Relaxed structures: P-421c Pd4Se(001) on R-3m Ti5Al2C3(0001)

3 cells of Pd4Se(001) on 10 of Ti5Al2C3(0001), with [010] along [10-10]; the film is strained by +0.9% and −2.9% in the plane and +1.8% along its normal. The learned potential PET-MAD placed the film on the substrate, for up to three pairs of terminations. DFT then relaxed up to 6 Å on each side of the interface, with the rest of the substrate held and the rest of the film rigid, and the same atoms of each slab alone.

The interface (20 Al, 30 C, 60 Pd, 15 Se and 50 Ti atoms), relaxed in r2SCAN+rVV10:
175
Lattice="0 5.3017 0 -15.3047 0 0 0 0 43.2" pbc="T T F"
Al -13.769 0.882 7.038
Al -10.708 0.882 7.038
Al -7.647 0.882 7.038
Al -4.586 0.882 7.038
Al -1.525 0.882 7.038
Al -15.299 3.533 7.038
Al -12.238 3.533 7.038
Al -9.177 3.533 7.038
Al -6.116 3.533 7.038
Al -3.055 3.533 7.038
Ti -12.243 -0.001 9.267
Ti -9.182 -0.001 9.267
Ti -6.121 -0.001 9.267
Ti -3.06 -0.001 9.267
Ti 0.001 -0.001 9.267
Ti -13.773 2.65 9.267
Ti -10.712 2.65 9.267
Ti -7.652 2.65 9.267
Ti -4.59 2.65 9.267
Ti -1.53 2.65 9.267
C -12.243 1.766 10.428
C -9.182 1.766 10.428
C -6.121 1.766 10.428
C -3.06 1.766 10.428
C 0.001 1.766 10.428
C -13.773 4.417 10.428
C -10.712 4.417 10.428
C -7.651 4.417 10.428
C -4.59 4.417 10.428
C -1.529 4.417 10.428
Ti -13.773 0.883 11.571
Ti -10.712 0.883 11.571
Ti -7.652 0.883 11.571
Ti -4.591 0.883 11.571
Ti -1.53 0.883 11.571
Ti -12.243 3.534 11.571
Ti -9.182 3.534 11.571
Ti -6.121 3.534 11.571
Ti -3.06 3.534 11.571
Ti 0.001 3.534 11.571
Al -12.244 0 13.82
Al -9.183 0 13.82
Al -6.122 0 13.82
Al -3.061 0 13.82
Al 0 0 13.82
Al -13.774 2.651 13.82
Al -10.713 2.651 13.82
Al -7.652 2.651 13.82
Al -4.591 2.651 13.82
Al -1.53 2.651 13.82
Ti -13.774 0.884 16.104
Ti -10.713 0.884 16.104
Ti -7.652 0.884 16.104
Ti -4.591 0.884 16.104
Ti -1.53 0.884 16.104
Ti -12.244 3.534 16.104
Ti -9.183 3.534 16.104
Ti -6.122 3.534 16.104
Ti -3.061 3.534 16.104
Ti 0 3.534 16.104
C -12.243 1.77 17.184
C -9.186 1.768 17.181
C -6.121 1.768 17.177
C -3.059 1.768 17.18
C 0.001 1.769 17.184
C -13.774 4.421 17.184
C -10.715 4.42 17.183
C -7.653 4.418 17.176
C -4.59 4.419 17.178
C -1.529 4.42 17.183
Ti -12.241 0.008 18.481
Ti -3.059 0 18.47
Ti 0 0 18.477
Ti -7.655 2.646 18.459
Ti -4.589 2.648 18.463
Ti -13.774 2.654 18.476
Ti -10.712 2.655 18.478
Ti -1.528 2.656 18.479
Ti -9.188 5.3 18.469
Ti -6.12 5.299 18.459
C -7.645 0.876 19.733
C -4.596 0.875 19.749
C -6.12 3.522 19.743
C -13.767 0.894 19.761
C -10.708 0.885 19.787
C -1.544 0.881 19.77
C -12.229 3.546 19.772
C -9.185 3.538 19.757
C -3.064 3.538 19.759
C -0.011 3.538 19.774
Ti -9.155 1.757 20.843
Ti -0.009 1.753 20.85
Ti -13.765 4.418 20.84
Ti -7.638 4.395 20.834
Ti -4.603 4.405 20.84
Ti -6.132 1.75 20.851
Ti -12.233 1.791 20.875
Ti -3.075 1.766 20.853
Ti -10.7 4.424 20.895
Ti -1.56 4.422 20.897
Pd -6.122 0.024 22.944
Pd -3.464 0.173 22.876
Pd -8.662 0.251 22.877
Pd -13.734 0.843 22.864
Pd -15.018 3.295 22.924
Pd -4.797 2.614 22.976
Pd -7.381 2.701 22.972
Pd -9.922 3.017 23.001
Pd -2.268 3.006 23.036
Pd -12.463 3.449 23.041
Pd -0.993 0.646 23.194
Pd -11.228 0.702 23.244
Se -4.646 4.588 24.869
Se -9.848 4.705 24.918
Se -14.83 4.8 24.865
Pd -8.687 1.526 25.472
Pd -3.554 1.487 25.461
Pd -13.8 1.606 25.545
Pd -11.22 2.789 25.541
Pd -6.118 2.769 25.505
Pd -0.981 2.86 25.531
Pd -6.154 0.201 26.547
Pd -1.07 0.225 26.58
Pd -11.304 0.209 26.654
Pd -13.627 4.129 26.808
Pd -8.495 4.091 26.787
Pd -3.392 4.093 26.819
Se -12.49 2.115 27.603
Se -7.37 2.062 27.573
Se -2.269 2.079 27.568
Pd -14.416 0.908 28.456
Pd -9.315 0.908 28.456
Pd -4.213 0.908 28.456
Pd -10.629 3.392 28.455
Pd -5.527 3.392 28.455
Pd -0.425 3.392 28.455
Pd -11.863 0.729 29.556
Pd -6.762 0.729 29.556
Pd -1.66 0.729 29.556
Pd -13.183 3.565 29.556
Pd -8.081 3.565 29.556
Pd -2.98 3.565 29.556
Se -15.073 4.801 30.459
Se -9.972 4.801 30.459
Se -4.87 4.801 30.459
Pd -13.881 1.456 31.34
Pd -8.779 1.456 31.34
Pd -3.678 1.456 31.34
Pd -11.16 2.843 31.343
Pd -6.059 2.843 31.343
Pd -0.957 2.843 31.343
Pd -11.309 0.188 32.411
Pd -6.207 0.188 32.411
Pd -1.105 0.188 32.411
Pd -13.729 4.116 32.406
Pd -8.627 4.116 32.406
Pd -3.526 4.116 32.406
Se -12.52 2.15 33.305
Se -7.419 2.15 33.305
Se -2.317 2.15 33.305
Pd -14.376 0.934 34.288
Pd -9.275 0.934 34.288
Pd -4.173 0.934 34.288
Pd -10.661 3.368 34.29
Pd -5.559 3.368 34.29
Pd -0.458 3.368 34.29
Pd -11.833 0.666 35.178
Pd -6.731 0.666 35.178
Pd -1.63 0.666 35.178
Pd -13.204 3.641 35.172
Pd -8.102 3.641 35.172
Pd -3 3.641 35.172
Se -15.066 4.804 36.192
Se -9.964 4.804 36.192
Se -4.862 4.804 36.192

The strained slab of P-421c Pd4Se(001) alone (60 Pd and 15 Se atoms), relaxed in r2SCAN+rVV10:
75
Lattice="0 5.3017 0 -15.3047 0 0 0 0 26.88" pbc="T T F"
Pd -14.321 1.006 6.759
Pd -9.22 1.006 6.759
Pd -4.118 1.006 6.759
Pd -10.739 3.254 6.758
Pd -5.637 3.254 6.758
Pd -0.536 3.254 6.758
Pd -11.851 0.792 7.707
Pd -6.749 0.792 7.707
Pd -1.648 0.792 7.707
Pd -13.209 3.468 7.707
Pd -8.107 3.468 7.707
Pd -3.006 3.468 7.707
Se -15.081 4.781 8.454
Se -9.979 4.781 8.454
Se -4.878 4.781 8.454
Pd -13.886 1.436 9.493
Pd -8.784 1.436 9.493
Pd -3.683 1.436 9.493
Pd -11.174 2.824 9.492
Pd -6.072 2.824 9.492
Pd -0.971 2.824 9.492
Pd -11.316 0.164 10.552
Pd -6.215 0.164 10.552
Pd -1.113 0.164 10.552
Pd -13.744 4.096 10.552
Pd -8.642 4.096 10.552
Pd -3.541 4.096 10.552
Se -12.53 2.13 11.452
Se -7.429 2.13 11.452
Se -2.327 2.13 11.452
Pd -14.425 0.889 12.334
Pd -9.323 0.889 12.334
Pd -4.222 0.889 12.334
Pd -10.637 3.372 12.333
Pd -5.535 3.372 12.333
Pd -0.434 3.372 12.333
Pd -11.872 0.709 13.433
Pd -6.77 0.709 13.433
Pd -1.669 0.709 13.433
Pd -13.191 3.546 13.433
Pd -8.09 3.546 13.433
Pd -2.988 3.546 13.433
Se -15.082 4.782 14.336
Se -9.98 4.782 14.336
Se -4.878 4.782 14.336
Pd -13.889 1.437 15.217
Pd -8.788 1.437 15.217
Pd -3.686 1.437 15.217
Pd -11.169 2.824 15.221
Pd -6.067 2.824 15.221
Pd -0.966 2.824 15.221
Pd -11.317 0.169 16.288
Pd -6.215 0.169 16.288
Pd -1.114 0.169 16.288
Pd -13.738 4.096 16.283
Pd -8.636 4.096 16.283
Pd -3.534 4.096 16.283
Se -12.529 2.131 17.182
Se -7.427 2.131 17.182
Se -2.325 2.131 17.182
Pd -14.385 0.915 18.165
Pd -9.283 0.915 18.165
Pd -4.181 0.915 18.165
Pd -10.669 3.349 18.167
Pd -5.568 3.349 18.167
Pd -0.466 3.349 18.167
Pd -13.212 3.622 19.049
Pd -8.11 3.622 19.049
Pd -3.009 3.622 19.049
Pd -11.841 0.646 19.055
Pd -6.74 0.646 19.055
Pd -1.638 0.646 19.055
Se -15.074 4.785 20.07
Se -9.973 4.785 20.07
Se -4.871 4.785 20.07

The interface (20 Al, 30 C, 60 Pd, 15 Se and 50 Ti atoms), relaxed in r2SCAN+rVV10:
175
Lattice="0 5.3017 0 -15.3047 0 0 0 0 43.2" pbc="T T F"
Al -13.769 0.882 7.278
Al -10.708 0.882 7.278
Al -7.647 0.882 7.278
Al -4.586 0.882 7.278
Al -1.525 0.882 7.278
Al -15.299 3.533 7.278
Al -12.238 3.533 7.278
Al -9.177 3.533 7.278
Al -6.116 3.533 7.278
Al -3.055 3.533 7.278
Ti -12.243 -0.001 9.507
Ti -9.182 -0.001 9.507
Ti -6.121 -0.001 9.507
Ti -3.06 -0.001 9.507
Ti 0.001 -0.001 9.507
Ti -13.773 2.65 9.507
Ti -10.712 2.65 9.507
Ti -7.652 2.65 9.507
Ti -4.59 2.65 9.507
Ti -1.53 2.65 9.507
C -12.243 1.766 10.668
C -9.182 1.766 10.668
C -6.121 1.766 10.668
C -3.06 1.766 10.668
C 0.001 1.766 10.668
C -13.773 4.417 10.668
C -10.712 4.417 10.668
C -7.651 4.417 10.668
C -4.59 4.417 10.668
C -1.529 4.417 10.668
Ti -13.773 0.883 11.811
Ti -10.712 0.883 11.811
Ti -7.652 0.883 11.811
Ti -4.591 0.883 11.811
Ti -1.53 0.883 11.811
Ti -12.243 3.534 11.811
Ti -9.182 3.534 11.811
Ti -6.121 3.534 11.811
Ti -3.06 3.534 11.811
Ti 0.001 3.534 11.811
Al -12.244 0 14.06
Al -9.183 0 14.06
Al -6.122 0 14.06
Al -3.061 0 14.06
Al 0 0 14.06
Al -13.774 2.651 14.06
Al -10.713 2.651 14.06
Al -7.652 2.651 14.06
Al -4.591 2.651 14.06
Al -1.53 2.651 14.06
Ti -13.774 0.884 16.343
Ti -10.713 0.884 16.343
Ti -7.652 0.884 16.343
Ti -4.591 0.884 16.343
Ti -1.53 0.884 16.343
Ti -12.244 3.534 16.343
Ti -9.183 3.534 16.343
Ti -6.122 3.534 16.343
Ti -3.061 3.534 16.343
Ti 0 3.534 16.343
C -12.248 1.768 17.423
C -9.187 1.77 17.42
C -6.123 1.767 17.419
C -3.061 1.768 17.421
C 0 1.77 17.424
C -13.776 4.418 17.426
C -10.717 4.418 17.423
C -7.656 4.42 17.419
C -4.591 4.416 17.422
C -1.529 4.419 17.42
Ti -15.3 0.003 18.712
Ti -9.19 0.002 18.699
Ti -10.723 2.65 18.705
Ti -4.594 2.643 18.702
Ti -13.775 2.652 18.718
Ti -7.657 2.652 18.704
Ti -1.531 2.651 18.713
Ti -12.251 5.295 18.706
Ti -6.124 5.294 18.7
Ti -3.063 5.299 18.701
C -13.782 0.862 20.008
C -10.715 0.881 19.99
C -7.67 0.894 19.998
C -4.581 0.863 19.992
C -1.534 0.904 19.992
C -15.293 3.546 20.032
C -12.264 3.525 20.026
C -9.187 3.535 20.016
C -6.139 3.523 19.995
C -3.066 3.516 20.013
Ti -6.121 1.734 21.049
Ti -1.545 4.442 21.047
Ti -12.249 1.732 21.071
Ti -3.079 1.738 21.106
Ti -15.298 1.772 21.085
Ti -9.196 1.762 21.073
Ti -13.766 4.445 21.15
Ti -10.72 4.419 21.067
Ti -7.673 4.444 21.069
Ti -4.609 4.399 21.083
Pd -9.52 0.307 23.095
Se -7.273 2.95 23.102
Pd -3.177 5.122 23.066
Pd -0.57 0.475 23.193
Pd -4.722 2.148 23.172
Se -11.013 2.592 23.228
Se -1.218 3.085 23.229
Pd -12.148 4.894 23.216
Pd -6.026 5.118 23.244
Pd -13.566 1.813 23.281
Pd -14.414 3.969 24.498
Pd -9.359 3.601 24.823
Pd -7.812 1.338 24.858
Pd -2.556 1.737 24.854
Pd -4.254 3.874 25.094
Pd -10.64 1.099 25.578
Pd -15.245 1.472 25.704
Pd -5.292 1.29 25.762
Pd -11.894 3.836 25.777
Pd -1.501 4.308 25.771
Pd -6.8 4 25.858
Se -13.627 5.257 26.576
Se -3.414 0.138 26.721
Se -8.715 5.273 26.665
Pd -2.162 2.046 27.546
Pd -12.52 1.887 27.584
Pd -7.397 1.901 27.615
Pd -9.819 3.279 27.59
Pd -14.852 3.417 27.588
Pd -4.657 3.347 27.678
Pd -15.058 0.698 28.671
Pd -9.956 0.698 28.671
Pd -4.855 0.698 28.671
Pd -12.329 4.604 28.671
Pd -7.227 4.604 28.671
Pd -2.126 4.604 28.671
Se -11.141 2.649 29.569
Se -6.04 2.649 29.569
Se -0.938 2.649 29.569
Pd -13.038 1.41 30.462
Pd -7.936 1.41 30.462
Pd -2.835 1.41 30.462
Pd -14.351 3.894 30.461
Pd -9.25 3.894 30.461
Pd -4.148 3.894 30.461
Pd -10.479 1.245 31.527
Pd -5.377 1.245 31.527
Pd -0.276 1.245 31.527
Pd -11.805 4.069 31.528
Pd -6.703 4.069 31.528
Pd -1.602 4.069 31.528
Se -13.695 0.001 32.474
Se -8.593 0.001 32.474
Se -3.491 0.001 32.474
Pd -12.495 1.941 33.316
Pd -7.393 1.941 33.316
Pd -2.291 1.941 33.316
Pd -14.898 3.369 33.329
Pd -9.797 3.369 33.329
Pd -4.695 3.369 33.329
Pd -15.167 0.793 34.368
Pd -10.066 0.793 34.368
Pd -4.964 0.793 34.368
Pd -12.229 4.516 34.38
Pd -7.128 4.516 34.38
Pd -2.026 4.516 34.38
Se -11.137 2.656 35.536
Se -6.036 2.656 35.536
Se -0.934 2.656 35.536
Pd -13.128 1.375 35.952
Pd -8.027 1.375 35.952
Pd -2.925 1.375 35.952
Pd -14.274 3.968 35.968
Pd -9.173 3.968 35.968
Pd -4.071 3.968 35.968

The strained slab of P-421c Pd4Se(001) alone (60 Pd and 15 Se atoms), relaxed in r2SCAN+rVV10:
75
Lattice="0 5.3017 0 -15.3047 0 0 0 0 26.88" pbc="T T F"
Pd -2.896 3.976 6.941
Pd -9.343 0.227 7.034
Pd -5.376 2.438 7.213
Se -7.459 3.747 7.199
Pd -0.511 0.243 7.325
Se -11.115 1.921 7.289
Pd -11.783 4.283 7.341
Pd -5.439 5.151 7.415
Se -0.962 2.642 7.47
Pd -3.016 1.213 8.215
Pd -13.166 1.143 8.399
Pd -14.231 3.657 8.462
Pd -7.673 1.479 8.668
Pd -9.527 3.501 8.805
Pd -4.088 3.566 9.208
Pd -10.639 1.065 9.615
Pd -1.45 4.114 9.592
Pd -0.355 1.451 9.733
Pd -6.769 3.996 9.651
Pd -5.319 1.211 9.858
Pd -11.946 3.893 9.965
Se -13.866 5.281 10.504
Se -3.364 0.048 10.59
Se -8.669 5.288 10.563
Pd -2.435 2.084 11.447
Pd -12.617 1.831 11.531
Pd -7.461 1.936 11.507
Pd -9.824 3.306 11.582
Pd -14.926 3.358 11.571
Pd -4.834 3.404 11.675
Pd -15.167 0.69 12.614
Pd -10.066 0.69 12.614
Pd -4.964 0.69 12.614
Pd -12.438 4.596 12.614
Pd -7.337 4.596 12.614
Pd -2.235 4.596 12.614
Se -11.251 2.641 13.512
Se -6.149 2.641 13.512
Se -1.048 2.641 13.512
Pd -13.147 1.402 14.405
Pd -8.046 1.402 14.405
Pd -2.944 1.402 14.405
Pd -14.461 3.885 14.404
Pd -9.359 3.885 14.404
Pd -4.258 3.885 14.404
Pd -10.588 1.236 15.471
Pd -5.487 1.236 15.471
Pd -0.385 1.236 15.471
Pd -11.914 4.06 15.471
Pd -6.813 4.06 15.471
Pd -1.711 4.06 15.471
Se -13.804 5.294 16.417
Se -8.703 5.294 16.417
Se -3.601 5.294 16.417
Pd -12.604 1.932 17.26
Pd -7.503 1.932 17.26
Pd -2.401 1.932 17.26
Pd -15.008 3.361 17.272
Pd -9.906 3.361 17.272
Pd -4.805 3.361 17.272
Pd -15.277 0.785 18.311
Pd -10.175 0.785 18.311
Pd -5.074 0.785 18.311
Pd -12.339 4.508 18.324
Pd -7.237 4.508 18.324
Pd -2.136 4.508 18.324
Se -11.247 2.648 19.479
Se -6.145 2.648 19.479
Se -1.044 2.648 19.479
Pd -13.238 1.366 19.896
Pd -8.136 1.366 19.896
Pd -3.034 1.366 19.896
Pd -14.384 3.96 19.911
Pd -9.282 3.96 19.911
Pd -4.181 3.96 19.911

The interface (20 Al, 30 C, 60 Pd, 15 Se and 50 Ti atoms), relaxed in r2SCAN+rVV10:
175
Lattice="0 5.3017 0 -15.3047 0 0 0 0 43.2" pbc="T T F"
Ti -13.776 2.647 7.23
Ti -10.715 2.647 7.23
Ti -7.654 2.647 7.23
Ti -4.593 2.647 7.23
Ti -1.532 2.647 7.23
Ti -12.246 5.298 7.23
Ti -9.185 5.298 7.23
Ti -6.124 5.298 7.23
Ti -3.063 5.298 7.23
Ti -0.002 5.298 7.23
C -12.245 1.765 8.379
C -9.184 1.765 8.379
C -6.123 1.765 8.379
C -3.062 1.765 8.379
C -0.001 1.765 8.379
C -13.775 4.416 8.379
C -10.714 4.416 8.379
C -7.653 4.416 8.379
C -4.592 4.416 8.379
C -1.532 4.416 8.379
Ti -13.775 0.882 9.524
Ti -10.714 0.882 9.524
Ti -7.653 0.882 9.524
Ti -4.592 0.882 9.524
Ti -1.531 0.882 9.524
Ti -12.244 3.533 9.524
Ti -9.183 3.533 9.524
Ti -6.122 3.533 9.524
Ti -3.061 3.533 9.524
Ti 0 3.533 9.524
Al -12.244 0 11.782
Al -9.183 0 11.782
Al -6.122 0 11.782
Al -3.061 0 11.782
Al 0 0 11.782
Al -13.774 2.651 11.782
Al -10.713 2.651 11.782
Al -7.652 2.651 11.782
Al -4.591 2.651 11.782
Al -1.53 2.651 11.782
Ti -13.774 0.884 14.065
Ti -10.713 0.884 14.065
Ti -7.652 0.884 14.065
Ti -4.591 0.884 14.065
Ti -1.53 0.884 14.065
Ti -12.244 3.534 14.065
Ti -9.183 3.534 14.065
Ti -6.122 3.534 14.065
Ti -3.061 3.534 14.065
Ti 0 3.534 14.065
C -12.244 1.767 15.144
C -9.183 1.767 15.144
C -6.122 1.767 15.144
C -3.061 1.767 15.144
C 0 1.767 15.144
C -13.774 4.418 15.144
C -10.713 4.418 15.144
C -7.652 4.418 15.144
C -4.591 4.418 15.144
C -1.53 4.418 15.144
Ti -15.295 0.003 16.435
Ti -12.251 0.006 16.43
Ti -9.174 0.004 16.43
Ti -3.061 0 16.428
Ti -13.775 2.644 16.447
Ti -10.715 2.658 16.43
Ti -7.638 2.656 16.424
Ti -4.595 2.654 16.432
Ti -1.523 2.652 16.428
Ti -6.114 5.292 16.443
C -13.78 0.89 17.747
C -10.703 0.905 17.705
C -7.642 0.869 17.737
C -4.589 0.868 17.727
C -1.526 0.892 17.709
C -15.297 3.519 17.731
C -12.235 3.528 17.742
C -6.104 3.536 17.742
C -3.056 3.543 17.704
C -9.177 3.561 17.699
Ti -12.235 1.756 18.818
Ti -9.151 1.813 18.758
Ti -6.111 1.753 18.797
Ti -3.066 1.784 18.756
Ti -13.767 4.412 18.802
Ti -7.643 4.395 18.818
Ti -1.514 4.432 18.759
Ti -10.714 4.463 18.781
Ti -0.036 1.756 18.863
Ti -4.546 4.405 18.852
Pd -10.017 1.149 20.983
Al -13.858 2.457 21.036
Pd -9.698 3.785 21.015
Al -12.289 0 21.103
Al -2.528 0.465 21.118
Al -4.656 2.394 21.079
Al -2.076 3.129 21.136
Al -15.212 5.038 21.094
Al -6.023 5.053 21.059
Al -7.542 2.531 21.174
Pd -0.538 1.728 22.406
Al -11.432 2.644 22.398
Pd -4.049 4.407 22.474
Al -8.464 5.273 22.569
Pd -13.652 4.12 22.833
Pd -6.07 1.36 22.85
Pd -3.171 1.76 23.245
Pd -1.367 4.457 23.224
Pd -10.97 5.114 23.219
Pd -13.277 1.424 23.402
Pd -8.735 2.201 23.436
Pd -6.637 4.002 23.359
Se -15.134 2.967 24.559
Se -4.826 2.939 24.71
Se -10.426 3.249 24.84
Pd -8.746 5.045 25.119
Pd -1.196 1.102 25.334
Pd -3.661 5.01 25.299
Pd -6.165 1.03 25.537
Pd -14.066 5.024 25.513
Pd -11.352 1.085 25.582
Pd -8.78 2.305 26.463
Pd -6.384 3.718 26.509
Pd -1.238 3.755 26.468
Pd -13.93 2.337 26.567
Pd -3.581 2.328 26.657
Pd -11.638 3.764 26.78
Se -2.441 0.326 27.447
Se -7.591 0.375 27.451
Se -12.759 0.462 27.525
Pd -10.805 1.638 28.351
Pd -5.704 1.638 28.351
Pd -0.602 1.638 28.351
Pd -14.593 4.457 28.352
Pd -9.491 4.457 28.352
Pd -4.39 4.457 28.352
Pd -13.36 1.812 29.452
Pd -8.258 1.812 29.452
Pd -3.156 1.812 29.452
Pd -12.04 4.277 29.451
Pd -6.938 4.277 29.451
Pd -1.837 4.277 29.451
Se -15.25 3.049 30.354
Se -10.148 3.049 30.354
Se -5.047 3.049 30.354
Pd -11.337 1.09 31.239
Pd -6.235 1.09 31.239
Pd -1.134 1.09 31.239
Pd -14.057 5.005 31.236
Pd -8.956 5.005 31.236
Pd -3.854 5.005 31.236
Pd -13.906 2.363 32.302
Pd -8.804 2.363 32.302
Pd -3.702 2.363 32.302
Pd -11.485 3.737 32.307
Pd -6.383 3.737 32.307
Pd -1.282 3.737 32.307
Se -12.697 0.397 33.201
Se -7.595 0.397 33.201
Se -2.494 0.397 33.201
Pd -10.838 1.615 34.185
Pd -5.736 1.615 34.185
Pd -0.634 1.615 34.185
Pd -14.553 4.483 34.183
Pd -9.451 4.483 34.183
Pd -4.35 4.483 34.183
Pd -13.38 1.888 35.068
Pd -8.278 1.888 35.068
Pd -3.177 1.888 35.068
Pd -12.01 4.214 35.073
Pd -6.908 4.214 35.073
Pd -1.806 4.214 35.073
Se -15.242 3.051 36.088
Se -10.141 3.051 36.088
Se -5.039 3.051 36.088
